Relaxed structures from a DFT study of interstitial H near the interface of amorphous SiO2 on amorphous InGaZnO4

They can include metastable forms and reference structures, such as a clean host or a free molecule. Learned potentials proposed many of the starting structures, and made any amorphous part.

A periodic cell (Ga20HIn20O150Si35Zn20, charge -1), relaxed in r2SCAN:
246
Lattice="11 0 0 0 11 0 0 0 26.3236" pbc="T T T"
O 4.773 10.284 0.05
O 7.603 9.932 0.177
Si 9.301 9.997 0.208
O 6.747 1.88 0.391
O 1.656 7.464 0.389
O 9.724 0.487 0.519
Zn 0.479 5.826 0.533
O 4.673 3.742 0.553
Ga 6.296 0.149 0.722
Zn 8.877 2.129 0.662
O 2.217 2.499 0.724
O 2.093 10.377 0.746
O 9.602 6.149 0.821
In 5.412 5.77 0.917
O 6.646 7.421 1.183
O 9.945 8.965 1.296
Ga 1.129 8.772 1.775
Zn 2.949 3.928 2.007
In 8.591 7.413 2.076
In 1.921 0.989 2.171
O 9.025 3.317 2.178
O 1.028 4.754 2.168
O 6.067 10.843 2.493
O 4.27 5.424 2.661
O 2.922 8.536 2.733
Zn 4.731 9.403 2.746
H 0.66 7.568 2.8
Ga 10.706 3.584 2.853
O 0.806 10.226 3.101
O 0.373 1.922 3.162
O 5.994 2.918 3.18
O 3.527 10.998 3.312
O 3.081 2.598 3.461
Zn 7.864 2.614 3.532
O 9.731 6.525 3.65
Zn 3.614 7.01 3.737
Ga 5.543 4.584 3.8
O 8.015 8.634 3.766
O 6.97 5.726 3.906
Zn 0.623 5.963 3.855
Zn 7.41 10.397 3.9
In 5.025 1.28 4.002
Ga 2.305 9.842 4.106
O 8.554 0.929 4.249
O 5.08 8.233 4.336
In 10.645 0.625 4.63
O 10.482 4.24 4.601
O 2.3 6.17 4.88
In 9.765 8.187 4.893
Zn 6.756 7.438 4.975
Ga 2.545 2.253 5.193
In 8.607 5.129 5.154
O 6.13 10.977 5.286
O 1.732 0.611 5.385
O 4.737 4.667 5.454
O 7.359 3.318 5.581
O 2.595 9.036 5.689
O 10.559 9.846 5.722
O 4.247 1.952 5.905
Zn 5.024 9.387 5.97
O 8.452 7.027 6.114
Ga 3.099 5.04 6.239
O 0.107 7.053 6.156
O 1.873 3.579 6.339
In 7.939 1.341 6.359
O 10.126 1.787 6.369
Zn 10.841 3.603 6.448
Ga 1.815 7.57 6.502
Ga 5.675 3.63 6.725
O 6.138 8.027 7
In 1.992 10.536 7.234
O 9.429 4.808 7.289
O 2.95 6.426 7.411
O 8.151 10.541 7.425
O 4.218 10.222 7.544
Ga 4.512 1.048 7.628
O 6.144 1.922 7.586
Ga 9.93 6.673 7.575
Zn 10.024 9.899 7.605
O 6.544 4.979 7.749
O 4.012 3.958 7.902
Ga 7.522 8.861 7.872
O 2.745 1.31 8.204
O 1.579 8.664 8.177
Zn 10.352 1.664 8.399
Ga 2.398 3.089 8.412
Zn 5.666 6.662 8.391
O 9.225 8.224 8.392
O 0.324 0.014 8.475
O 8.495 2.266 8.464
Ga 7.991 4.093 8.546
O 0.548 3.282 8.748
O 0.327 6.21 8.824
Ga 6.829 1.517 9.392
In 2.277 6.989 9.384
O 4.334 7.663 9.491
O 6.819 9.13 9.582
O 5.048 0.758 9.65
Ga 10.773 4.7 9.672
In 4.746 9.654 9.671
Zn 4.853 4.144 9.781
O 6.636 3.336 9.934
O 8.939 4.919 9.937
Zn 0.926 9.658 9.956
O 3.129 3.075 10.23
O 6.282 6.158 10.452
O 3.474 5.595 10.575
O 2.854 10.147 10.713
O 7.688 0.724 10.836
In 8.373 9.637 10.837
In 3.146 1.157 10.924
O 10.321 10.339 10.854
O 1.394 8.03 11.095
Ga 7.924 5.864 11.221
O 0.543 4.982 11.334
Ga 4.764 6.762 11.316
O 9.788 2.537 11.416
Zn 2.381 4.292 11.524
O 8.985 7.303 11.66
Ga 10.585 0.908 11.809
In 7.751 2.706 11.772
O 1.281 1.61 11.954
O 4.747 8.513 12.051
In 0.143 6.916 12.338
O 5.736 2.515 12.358
Zn 10.599 3.839 12.623
O 7.617 4.667 12.595
In 2.697 8.953 12.701
O 7.567 9.487 12.767
O 3.614 1.114 13.02
O 4.563 5.728 13.078
O 9.934 0.073 13.397
O 2.184 6.877 13.397
Si 5.111 1.54 13.525
O 2.451 4.174 13.46
Zn 8.516 7.929 13.52
Ga 5.759 9.21 13.509
Zn 7.913 0.236 13.597
O 5.934 0.139 13.665
O 10.253 5.504 13.651
O 10.41 8.406 13.687
O 1.378 10.182 13.75
In 5.952 4.224 13.877
Si 3.112 5.632 13.895
In 1.916 2.023 13.973
O 8.221 2.11 13.987
Si 10.841 9.903 14.127
O 10.867 2.681 14.153
O 6.674 7.783 14.392
O 4.082 9.213 14.507
O 5.069 2.54 14.771
Si 9.462 2.542 14.965
Si 9.761 5.451 15.188
O 8.663 6.647 15.417
O 9.088 4.023 15.53
O 6.351 5.316 15.514
O 3.418 5.646 15.488
Si 7.012 6.74 15.606
O 10.383 10.038 15.693
O 2.097 2.001 15.963
O 0.036 5.676 16.144
Si 4.058 9.677 16.073
O 9.696 1.544 16.216
O 5.391 10.564 16.282
O 2.748 10.507 16.503
O 7.91 10.719 16.507
Si 9.509 10.997 16.649
Si 3.602 5.112 17.009
O 6.652 7.411 17.032
Si 2.478 0.994 17.131
O 4.412 3.738 17.06
O 4.208 8.444 17.096
Si 6.521 0.162 17.244
O 6.333 1.767 17.35
O 2.104 4.938 17.632
Si 0.584 5.487 17.637
Si 4.99 2.51 17.905
Si 5.264 7.496 17.867
O 3.808 1.408 17.984
O 4.465 6.103 17.968
O 1.296 0.923 18.238
O 9.961 10.731 18.171
O 0.558 6.967 18.309
O 10.608 4.5 18.485
O 6.446 10.547 18.744
Si 10.946 0.667 19.057
O 10.086 2.019 19.306
O 5.744 8.074 19.315
O 5.416 3.049 19.382
O 2.605 8.084 19.617
Si 1.168 7.34 19.744
Si 10.368 3.533 19.759
Si 5.876 9.593 19.911
O 3.17 3.945 20.361
O 4.351 9.936 20.363
O 0.294 10.965 20.465
Si 4.75 3.801 20.628
O 1.391 5.971 20.562
O 0.179 8.331 20.554
O 0.699 3.457 20.661
O 9.157 4.088 20.705
O 5.296 5.319 20.818
Si 3.347 8.786 20.885
Si 1.835 4.506 21.05
O 6.756 9.751 21.25
Si 0.619 9.674 21.37
O 4.083 7.607 21.738
O 2.194 9.529 21.742
O 5 2.961 21.988
Si 5.071 6.358 22.037
Si 8.862 3.925 22.29
O 6.545 6.918 22.346
O 7.568 2.999 22.526
O 2.016 4.61 22.64
O 10.847 9.788 22.764
Si 6.78 10.319 22.791
O 6.106 0.792 22.872
O 8.943 8.001 22.896
Si 6.135 2.393 22.987
O 10.187 3.359 23.013
O 8.581 5.37 23.036
O 8.356 10.556 23.136
Si 7.876 6.845 23.223
O 4.46 5.49 23.29
Si 9.463 9.437 23.485
Si 2.993 5.012 23.844
O 6.105 9.309 23.829
O 5.792 2.86 24.501
Si 10.623 3.391 24.585
O 2.423 6.35 24.568
O 0.794 2.3 24.814
O 3.015 3.682 24.783
O 7.54 6.866 24.81
O 2.914 9.077 24.99
O 3.039 0.906 25.125
O 10.985 4.882 25.13
O 9.721 9.388 25.07
Si 2.299 2.354 25.431
O 9.203 3.12 25.361
In 8.739 5.226 25.605
Si 2.837 7.547 25.58
In 6.234 8.411 25.655
Si 3.195 10.441 25.859
Si 5.976 3.196 26.079
O 4.378 7.221 26.063
O 6.913 4.525 26.292

A periodic cell (Ga20HIn20O150Si35Zn20, charge +1), relaxed in r2SCAN:
246
Lattice="11 0 0 0 11 0 0 0 26.3236" pbc="T T T"
O 4.814 10.338 0.033
Si 9.365 10.075 0.123
O 7.673 9.964 0.194
O 6.81 1.879 0.374
Zn 0.362 5.934 0.438
O 9.826 0.543 0.47
O 4.751 3.683 0.468
O 1.537 7.525 0.481
Zn 8.899 2.143 0.622
Ga 6.34 0.157 0.749
O 2.225 2.631 0.791
In 5.431 5.812 0.834
O 2.167 10.529 0.817
O 9.483 6.093 0.905
O 6.598 7.515 1.136
O 10.018 9.021 1.207
H 1.306 3.875 1.468
O 0.756 4.575 1.902
In 8.575 7.589 1.885
Zn 3.704 3.482 2.035
Ga 0.892 8.652 1.954
In 1.831 1.011 2.213
O 8.862 3.229 2.218
O 6.084 10.794 2.51
O 4.425 5.358 2.628
Zn 4.662 9.347 2.728
O 2.693 8.416 2.824
Ga 10.491 3.588 2.908
O 10.947 7.396 3.116
O 5.852 2.838 3.16
O 0.732 10.211 3.153
O 0.313 1.991 3.253
O 3.529 10.884 3.325
Zn 7.739 2.435 3.523
O 3.045 2.452 3.478
Zn 3.659 6.931 3.681
O 8.148 8.534 3.686
Ga 5.642 4.554 3.842
Zn 7.399 10.271 3.912
O 7.095 5.646 3.954
In 5.024 1.131 4.077
Ga 2.263 9.808 4.138
Zn 0.685 5.939 4.209
O 8.53 0.812 4.286
O 5.128 8.159 4.256
O 10.343 4.512 4.529
In 10.635 0.61 4.68
In 9.944 8.212 4.786
O 2.454 6.066 4.886
Zn 6.841 7.41 4.924
Ga 2.572 2.203 5.253
O 6.131 10.814 5.314
O 1.745 0.566 5.394
O 7.269 3.124 5.527
O 4.795 4.593 5.467
In 8.378 4.932 5.481
O 2.683 9.011 5.708
O 10.595 9.837 5.787
O 4.284 1.899 5.944
O 8.64 6.967 5.89
Zn 4.988 9.257 5.999
O 0.235 6.99 6.068
O 10.124 1.854 6.337
O 1.881 3.579 6.297
Ga 3.181 4.999 6.291
In 7.954 1.249 6.406
Zn 10.892 3.632 6.429
Ga 1.91 7.568 6.561
Ga 5.626 3.491 6.76
O 6.236 7.925 6.954
O 9.486 4.773 7.312
In 2.004 10.501 7.263
O 3.037 6.411 7.436
Ga 10.019 6.639 7.499
O 8.188 10.495 7.478
O 6.155 1.819 7.624
O 6.653 4.898 7.614
O 4.236 10.13 7.603
Ga 4.527 0.944 7.711
Zn 10.055 9.827 7.672
O 4.026 3.925 7.914
Ga 7.529 8.831 7.912
O 2.753 1.288 8.173
O 1.564 8.625 8.168
O 9.235 8.123 8.298
Zn 10.369 1.653 8.404
Zn 5.691 6.6 8.389
O 0.336 0 8.485
O 8.505 2.227 8.465
Ga 2.413 3.053 8.467
Ga 7.962 4.025 8.646
O 0.565 3.266 8.738
O 0.388 6.159 8.75
Ga 6.824 1.469 9.433
In 2.294 6.971 9.415
O 4.357 7.628 9.492
O 6.853 9.091 9.62
O 5.032 0.716 9.694
Ga 10.782 4.697 9.657
In 4.77 9.605 9.788
O 6.626 3.304 9.929
Zn 4.843 4.109 9.885
O 8.95 4.934 9.928
Zn 0.925 9.672 10.017
O 3.132 3.041 10.254
O 6.275 6.091 10.413
O 3.478 5.561 10.584
O 2.842 10.13 10.746
O 7.669 0.699 10.863
In 8.363 9.635 10.945
O 10.306 10.358 10.862
In 3.135 1.135 10.999
O 1.383 8.017 11.081
Ga 7.924 5.859 11.228
O 0.535 4.994 11.317
Ga 4.777 6.735 11.324
O 9.759 2.536 11.409
Zn 2.355 4.274 11.54
O 8.95 7.323 11.665
Ga 10.568 0.92 11.844
In 7.734 2.647 11.85
O 1.266 1.631 11.965
O 4.772 8.519 12.024
O 5.692 2.518 12.339
In 0.141 6.929 12.354
Zn 10.558 3.86 12.604
O 7.604 4.649 12.582
In 2.7 8.949 12.739
O 7.589 9.495 12.872
O 3.593 1.119 13.068
O 4.573 5.735 13.067
O 9.917 0.08 13.42
O 2.193 6.884 13.379
Si 5.101 1.547 13.535
O 2.456 4.187 13.464
Ga 5.76 9.209 13.528
O 5.927 0.148 13.649
O 10.23 5.522 13.635
Zn 8.514 7.9 13.57
O 10.412 8.415 13.69
O 1.368 10.193 13.739
Zn 7.904 0.209 13.821
In 5.955 4.234 13.903
Si 3.121 5.642 13.892
In 1.893 2.053 14.001
O 8.209 2.123 14.023
O 10.849 2.712 14.13
Si 10.838 9.912 14.142
O 6.615 7.737 14.376
O 4.074 9.225 14.496
O 5.097 2.546 14.778
Si 9.466 2.579 14.978
Si 9.761 5.485 15.185
O 8.647 6.677 15.391
O 9.095 4.059 15.537
O 6.368 5.296 15.548
O 3.438 5.67 15.476
Si 6.99 6.739 15.614
O 10.388 10.053 15.709
O 2.089 2.042 15.979
O 0.039 5.738 16.121
Si 4.049 9.702 16.067
O 9.732 1.579 16.214
O 5.388 10.588 16.255
O 7.905 10.793 16.406
O 2.744 10.541 16.483
Si 9.511 0.036 16.642
O 4.395 3.75 17.045
Si 3.598 5.13 17.002
O 6.644 7.431 17.027
Si 2.466 1.019 17.137
O 4.204 8.467 17.082
Si 6.521 0.193 17.211
O 6.317 1.79 17.363
O 2.096 4.967 17.608
Si 0.591 5.552 17.618
Si 4.971 2.536 17.913
Si 5.253 7.515 17.861
O 3.793 1.428 17.996
O 4.458 6.121 17.961
O 1.267 0.929 18.221
O 9.9 10.798 18.181
O 0.599 7.037 18.272
O 10.599 4.592 18.473
O 6.505 10.534 18.691
Si 10.91 0.737 19.046
O 10.085 2.112 19.278
O 5.732 8.091 19.308
O 5.386 3.11 19.382
O 2.632 8.168 19.585
Si 10.358 3.624 19.742
Si 1.197 7.421 19.708
Si 5.905 9.615 19.872
O 4.394 10.011 20.327
O 3.133 3.986 20.386
O 0.246 0.061 20.467
O 0.202 8.419 20.502
Si 4.717 3.867 20.623
O 1.416 6.064 20.551
O 0.665 3.561 20.679
O 9.145 4.181 20.69
O 5.236 5.392 20.829
Si 3.36 8.887 20.849
Si 1.814 4.596 21.062
O 6.794 9.752 21.21
Si 0.626 9.757 21.326
O 4.068 7.713 21.736
O 2.207 9.652 21.686
O 4.992 3.04 21.988
Si 5.03 6.449 22.032
Si 8.853 3.979 22.264
O 6.52 6.978 22.335
O 7.583 3.021 22.474
O 1.985 4.723 22.662
O 10.86 9.826 22.729
Si 6.784 10.355 22.73
O 6.102 0.822 22.762
Si 6.148 2.414 22.911
O 8.942 8.031 22.863
O 10.174 3.414 23.006
O 8.531 5.403 23.061
O 8.352 10.591 23.116
Si 7.851 6.904 23.197
O 4.417 5.63 23.325
Si 9.47 9.475 23.424
O 6.083 9.377 23.79
Si 2.952 5.143 23.868
O 5.851 2.838 24.453
Si 10.607 3.473 24.569
O 2.354 6.451 24.643
O 3.005 3.822 24.83
O 7.522 6.957 24.797
O 0.805 2.435 24.878
O 9.744 9.422 25.012
O 10.897 5.009 25.069
O 2.859 9.169 25.09
O 3.077 1.039 25.18
O 9.207 3.186 25.372
Si 2.319 2.479 25.471
In 8.709 5.299 25.524
In 6.171 8.501 25.604
Si 2.75 7.641 25.673
Si 3.208 10.558 25.907
Si 6.07 3.175 26.002
O 6.913 4.564 26.232
O 4.293 7.3 26.16

A periodic cell (Ga20HIn20O150Si35Zn20, net moment 1 μB), relaxed in r2SCAN:
246
Lattice="11 0 0 0 11 0 0 0 26.3236" pbc="T T T"
O 7.573 9.966 0.075
Si 9.254 10.061 0.087
O 6.717 1.909 0.403
O 9.706 0.521 0.457
O 4.625 3.741 0.543
Zn 0.455 5.742 0.546
O 1.472 7.524 0.49
Zn 8.84 2.152 0.625
Ga 6.274 0.172 0.715
O 2.15 2.511 0.697
O 2.14 10.416 0.778
In 5.361 5.798 0.897
O 9.54 5.995 0.918
O 9.894 9.011 1.187
O 6.563 7.574 1.264
Ga 0.708 8.708 1.889
Zn 2.995 3.87 1.971
In 8.675 7.434 2.002
In 1.96 0.989 2.167
O 9.052 3.239 2.197
O 1.066 4.741 2.178
H 3.133 8.83 2.172
O 6.251 10.727 2.482
O 4.33 5.372 2.672
Zn 5.915 8.797 2.686
Ga 10.721 3.58 2.849
O 2.59 8.33 2.803
O 10.833 7.428 3.082
O 0.748 10.183 3.137
O 6.009 2.768 3.18
O 3.536 10.86 3.186
O 0.458 1.962 3.256
O 3.157 2.523 3.418
Zn 7.872 2.484 3.493
O 8.065 8.527 3.696
Ga 5.597 4.458 3.768
Zn 3.725 6.941 3.76
In 5.048 1.064 3.948
O 7.068 5.589 3.908
Zn 0.787 5.892 3.924
Zn 7.566 10.36 4.026
Ga 2.317 9.894 4.137
O 8.634 0.892 4.327
O 5.195 8.072 4.296
O 10.428 4.476 4.508
In 10.719 0.626 4.684
In 9.937 8.2 4.832
O 2.431 6.137 4.909
Zn 6.832 7.26 5.08
Ga 2.645 2.217 5.165
O 6.141 10.794 5.271
O 1.836 0.546 5.362
O 4.814 4.597 5.438
In 8.485 4.892 5.36
O 7.329 3.147 5.594
O 2.735 8.985 5.649
O 10.641 9.843 5.777
O 4.343 1.875 5.882
O 8.635 6.917 5.881
Zn 5.02 9.277 5.968
O 0.218 6.996 6.076
O 1.934 3.557 6.265
Ga 3.203 4.991 6.273
O 10.218 1.856 6.362
Zn 10.947 3.658 6.387
In 8.039 1.308 6.45
Ga 1.923 7.532 6.486
Ga 5.678 3.504 6.726
O 6.239 7.924 6.977
In 2.042 10.482 7.246
O 9.497 4.758 7.298
O 3.053 6.4 7.422
O 8.227 10.487 7.428
Ga 10.037 6.617 7.504
Ga 4.553 0.956 7.632
O 6.184 1.818 7.629
O 4.266 10.135 7.582
O 6.63 4.909 7.665
Zn 10.091 9.819 7.66
O 4.056 3.91 7.893
Ga 7.549 8.841 7.899
O 1.596 8.612 8.128
O 2.788 1.278 8.154
O 9.247 8.118 8.282
Zn 10.43 1.662 8.404
Ga 2.447 3.043 8.438
Zn 5.7 6.591 8.402
O 8.546 2.225 8.481
O 0.375 10.988 8.483
Ga 7.997 4.035 8.61
O 0.607 3.268 8.743
O 0.397 6.159 8.767
Ga 6.823 1.471 9.44
In 2.311 6.973 9.383
O 4.371 7.635 9.495
O 6.867 9.113 9.6
O 5.044 0.718 9.697
Ga 10.805 4.686 9.659
In 4.779 9.616 9.749
Zn 4.869 4.115 9.833
O 6.655 3.307 9.933
O 8.97 4.922 9.931
Zn 0.952 9.669 9.994
O 3.159 3.043 10.239
O 6.292 6.11 10.432
O 3.497 5.565 10.572
O 2.857 10.13 10.742
O 7.689 0.707 10.874
In 8.383 9.633 10.913
O 10.327 10.349 10.852
In 3.17 1.137 10.975
O 1.397 8.016 11.07
Ga 7.943 5.859 11.219
O 0.555 4.989 11.323
Ga 4.783 6.741 11.32
O 9.788 2.54 11.408
Zn 2.382 4.275 11.52
O 8.974 7.32 11.659
Ga 10.589 0.916 11.819
In 7.756 2.68 11.818
O 1.289 1.617 11.955
O 4.771 8.513 12.037
In 0.148 6.928 12.336
O 5.72 2.523 12.35
Zn 10.591 3.856 12.607
O 7.62 4.664 12.589
In 2.702 8.95 12.719
O 7.585 9.482 12.833
O 3.613 1.121 13.058
O 4.572 5.735 13.077
O 9.933 0.079 13.401
O 2.191 6.882 13.382
Si 5.117 1.55 13.536
O 2.459 4.181 13.454
Ga 5.76 9.212 13.523
O 10.237 5.521 13.632
Zn 8.518 7.904 13.555
O 5.938 0.145 13.65
Zn 7.916 0.222 13.7
O 10.414 8.411 13.688
O 1.374 10.185 13.754
In 5.961 4.235 13.89
Si 3.116 5.638 13.889
In 1.906 2.043 13.98
O 8.22 2.118 13.997
O 10.861 2.706 14.138
Si 10.838 9.909 14.137
O 6.634 7.765 14.398
O 4.072 9.232 14.499
O 5.105 2.546 14.783
Si 9.465 2.568 14.963
Si 9.755 5.472 15.174
O 8.649 6.666 15.399
O 9.082 4.047 15.521
O 6.354 5.308 15.537
O 3.412 5.66 15.481
Si 6.994 6.742 15.618
O 10.363 10.05 15.699
O 2.1 2.036 15.962
O 0.032 5.702 16.12
Si 4.042 9.711 16.065
O 9.713 1.572 16.208
O 5.364 10.62 16.255
O 2.727 10.532 16.5
O 7.887 10.784 16.45
Si 9.492 0.03 16.64
Si 3.58 5.13 17.008
O 6.645 7.416 17.043
Si 2.456 1.02 17.131
O 4.387 3.755 17.063
O 4.215 8.478 17.083
Si 6.5 0.203 17.22
O 6.307 1.802 17.384
O 2.08 4.956 17.623
Si 0.571 5.533 17.62
Si 4.954 2.537 17.929
Si 5.248 7.515 17.864
O 3.778 1.427 18
O 4.436 6.13 17.962
O 1.25 0.963 18.211
O 9.905 10.794 18.175
O 0.573 7.029 18.253
O 10.57 4.588 18.487
O 6.446 10.543 18.699
Si 10.899 0.745 19.04
O 10.053 2.107 19.286
O 5.716 8.09 19.317
O 5.347 3.092 19.41
O 2.603 8.149 19.585
Si 1.161 7.414 19.693
Si 10.315 3.62 19.757
Si 5.865 9.618 19.88
O 4.351 9.987 20.347
O 3.094 3.987 20.407
O 0.251 0.063 20.456
O 1.361 6.057 20.537
O 0.161 8.421 20.47
O 0.624 3.556 20.69
Si 4.675 3.846 20.653
O 9.092 4.171 20.701
O 5.212 5.366 20.854
Si 3.324 8.855 20.861
Si 1.768 4.598 21.07
O 6.76 9.791 21.208
Si 0.591 9.746 21.312
O 4.028 7.676 21.743
O 2.163 9.612 21.696
O 4.929 3.015 22.017
Si 4.989 6.416 22.061
Si 8.796 3.981 22.281
O 6.472 6.944 22.386
O 7.51 3.046 22.503
O 1.924 4.752 22.664
O 10.801 9.811 22.699
Si 6.739 10.361 22.743
O 6.066 0.831 22.836
O 8.881 8.021 22.879
Si 6.086 2.428 22.975
O 10.126 3.412 22.994
O 8.501 5.402 23.095
O 8.31 10.589 23.123
O 4.366 5.59 23.341
Si 7.803 6.893 23.252
Si 9.423 9.466 23.419
O 6.035 9.336 23.748
Si 2.91 5.073 23.886
O 5.772 2.88 24.502
Si 10.558 3.408 24.562
O 2.341 6.345 24.734
O 0.732 2.326 24.788
O 2.953 3.701 24.759
O 7.486 6.944 24.857
O 2.829 9.09 25.033
O 9.721 9.414 24.999
O 2.986 0.931 25.083
O 10.907 4.902 25.137
O 9.132 3.137 25.328
Si 2.24 2.369 25.404
In 8.685 5.243 25.566
In 6.097 8.504 25.593
Si 2.698 7.598 25.699
Si 3.164 10.486 25.85
Si 5.936 3.212 26.076
O 4.25 7.317 26.226
O 6.856 4.568 26.297
O 4.781 10.335 26.276

A periodic cell (Ga20HIn20O150Si35Zn20, charge +1), relaxed in r2SCAN:
246
Lattice="11 0 0 0 11 0 0 0 26.3236" pbc="T T T"
O 7.571 9.945 0.089
Si 9.255 10.066 0.085
O 6.7 1.901 0.412
O 9.684 0.525 0.483
O 4.625 3.755 0.543
Zn 0.45 5.732 0.546
O 1.484 7.503 0.506
Zn 8.826 2.161 0.633
Ga 6.273 0.16 0.713
O 2.165 2.494 0.7
O 2.124 10.385 0.786
In 5.376 5.789 0.892
O 9.525 5.994 0.911
O 9.914 9.016 1.177
O 6.573 7.559 1.274
Ga 0.731 8.714 1.875
Zn 3.001 3.858 1.966
In 8.697 7.455 1.975
In 1.955 0.979 2.164
O 9.049 3.233 2.214
O 1.064 4.731 2.179
H 3.146 8.833 2.18
O 6.256 10.714 2.481
O 4.351 5.372 2.669
Zn 5.946 8.789 2.694
O 2.606 8.326 2.807
Ga 10.722 3.571 2.855
O 10.834 7.426 3.068
O 0.754 10.173 3.142
O 6.009 2.752 3.182
O 3.534 10.858 3.176
O 0.458 1.952 3.257
O 3.157 2.519 3.421
Zn 7.873 2.476 3.509
O 8.074 8.53 3.663
Ga 5.599 4.442 3.77
Zn 3.729 6.933 3.762
In 5.044 1.052 3.947
O 7.07 5.57 3.908
Zn 0.786 5.887 3.923
Zn 7.566 10.358 4.036
Ga 2.324 9.892 4.141
O 8.636 0.883 4.343
O 5.21 8.051 4.286
O 10.426 4.473 4.508
In 10.726 0.623 4.689
In 9.943 8.194 4.816
O 2.434 6.125 4.9
Zn 6.829 7.242 5.084
Ga 2.653 2.209 5.171
O 6.12 10.762 5.254
O 1.845 0.534 5.363
O 4.818 4.591 5.435
In 8.487 4.886 5.364
O 7.339 3.139 5.582
O 2.756 8.974 5.642
O 8.636 6.917 5.844
O 10.632 9.835 5.76
O 4.354 1.87 5.878
Zn 5.012 9.259 5.974
O 0.222 6.991 6.056
O 1.939 3.556 6.254
Ga 3.208 4.986 6.273
O 10.235 1.855 6.364
Zn 10.958 3.658 6.4
In 8.066 1.321 6.468
Ga 1.927 7.528 6.481
Ga 5.679 3.499 6.727
O 6.246 7.92 6.976
O 9.504 4.765 7.282
In 2.058 10.476 7.254
O 3.059 6.4 7.413
O 8.239 10.475 7.391
Ga 10.054 6.612 7.497
Ga 4.561 0.951 7.639
O 6.196 1.814 7.622
O 6.642 4.909 7.644
O 4.269 10.131 7.585
Zn 10.103 9.808 7.654
O 4.06 3.909 7.887
Ga 7.552 8.846 7.9
O 2.79 1.284 8.133
O 1.586 8.604 8.105
O 9.25 8.109 8.252
Zn 10.441 1.659 8.419
Ga 2.453 3.043 8.442
Zn 5.708 6.593 8.411
O 8.557 2.234 8.477
O 0.38 10.981 8.475
Ga 7.994 4.038 8.617
O 0.61 3.274 8.731
O 0.412 6.15 8.75
Ga 6.813 1.481 9.445
In 2.313 6.984 9.379
O 4.372 7.644 9.487
O 6.879 9.129 9.599
O 5.038 0.724 9.685
Ga 10.808 4.689 9.661
Zn 4.867 4.117 9.848
In 4.786 9.619 9.773
O 6.655 3.316 9.924
O 8.973 4.946 9.913
Zn 0.945 9.687 10.015
O 3.158 3.045 10.235
O 6.29 6.114 10.419
O 3.498 5.568 10.561
O 2.855 10.14 10.736
O 10.316 10.378 10.841
O 7.682 0.714 10.864
In 8.378 9.65 10.944
In 3.162 1.145 10.989
O 1.393 8.024 11.058
Ga 7.943 5.868 11.215
O 0.555 5 11.319
Ga 4.782 6.743 11.323
O 9.781 2.555 11.399
Zn 2.381 4.283 11.519
O 8.964 7.335 11.654
Ga 10.581 0.935 11.833
In 7.752 2.67 11.836
O 1.283 1.634 11.952
O 4.776 8.526 12.024
O 5.708 2.526 12.334
In 0.15 6.939 12.339
Zn 10.58 3.872 12.607
O 7.615 4.666 12.576
In 2.704 8.958 12.729
O 7.589 9.494 12.86
O 3.605 1.128 13.061
O 4.572 5.744 13.066
O 9.921 0.085 13.4
O 2.458 4.191 13.447
O 2.193 6.891 13.37
Si 5.113 1.558 13.53
Ga 5.757 9.217 13.529
O 5.932 0.153 13.643
O 10.233 5.536 13.629
Zn 8.516 7.903 13.564
O 10.413 8.421 13.68
O 1.367 10.198 13.736
Zn 7.907 0.217 13.78
In 5.963 4.245 13.893
Si 3.117 5.646 13.886
In 1.901 2.058 13.987
O 8.214 2.125 14.001
O 10.853 2.712 14.127
Si 10.835 9.918 14.133
O 6.617 7.757 14.385
O 4.067 9.236 14.494
O 5.106 2.557 14.773
Si 9.463 2.581 14.964
Si 9.752 5.486 15.175
O 8.642 6.681 15.389
O 9.079 4.06 15.514
O 6.356 5.31 15.54
O 3.416 5.665 15.475
Si 6.985 6.749 15.617
O 10.363 10.06 15.695
O 2.092 2.05 15.965
O 0.027 5.715 16.122
Si 4.034 9.717 16.064
O 9.716 1.583 16.204
O 5.363 10.618 16.246
O 7.883 10.801 16.421
O 2.721 10.544 16.486
Si 9.491 0.041 16.637
Si 3.578 5.132 17.004
O 6.635 7.431 17.035
Si 2.447 1.028 17.131
O 4.384 3.757 17.058
O 4.203 8.485 17.082
Si 6.496 0.206 17.213
O 6.299 1.802 17.38
O 2.077 4.958 17.614
Si 0.568 5.538 17.622
Si 4.947 2.539 17.928
Si 5.239 7.522 17.863
O 3.77 1.43 17.998
O 4.433 6.133 17.956
O 1.237 0.964 18.205
O 9.888 10.804 18.174
O 0.576 7.03 18.259
O 10.568 4.592 18.489
O 6.453 10.538 18.688
Si 10.889 0.75 19.04
O 10.045 2.114 19.29
O 5.71 8.092 19.315
O 5.341 3.094 19.41
O 2.604 8.149 19.591
Si 1.162 7.415 19.699
Si 10.311 3.626 19.76
Si 5.864 9.621 19.875
O 4.351 9.993 20.345
O 3.088 3.984 20.415
O 0.244 0.065 20.453
O 1.363 6.06 20.549
O 0.161 8.422 20.474
O 0.617 3.56 20.697
Si 4.671 3.848 20.651
O 9.092 4.183 20.712
O 5.203 5.37 20.852
Si 3.324 8.862 20.863
Si 1.764 4.599 21.075
O 6.755 9.794 21.208
Si 0.59 9.751 21.309
O 2.163 9.62 21.697
O 4.028 7.685 21.753
O 4.933 3.022 22.02
Si 4.982 6.418 22.059
Si 8.798 3.981 22.288
O 6.468 6.94 22.391
O 7.514 3.045 22.513
O 1.92 4.747 22.674
O 10.798 9.815 22.697
Si 6.732 10.363 22.741
O 6.06 0.834 22.846
O 8.877 8.018 22.898
Si 6.086 2.431 22.974
O 10.127 3.412 23.006
O 8.498 5.398 23.125
O 8.301 10.588 23.128
O 4.365 5.589 23.345
Si 7.795 6.893 23.258
Si 9.421 9.471 23.416
O 6.027 9.341 23.753
Si 2.918 5.049 23.886
O 5.776 2.887 24.506
Si 10.557 3.396 24.571
O 0.726 2.312 24.807
O 2.962 3.668 24.752
O 2.355 6.301 24.774
O 7.468 6.942 24.868
O 2.835 9.059 25.045
O 9.724 9.43 24.998
O 2.98 0.902 25.098
O 10.902 4.89 25.152
O 9.126 3.131 25.336
Si 2.241 2.348 25.403
In 8.683 5.237 25.547
In 6.096 8.501 25.585
Si 2.709 7.57 25.712
Si 3.157 10.457 25.859
Si 5.935 3.209 26.077
O 4.269 7.307 26.241
O 6.866 4.559 26.319
O 4.774 10.307 26.3
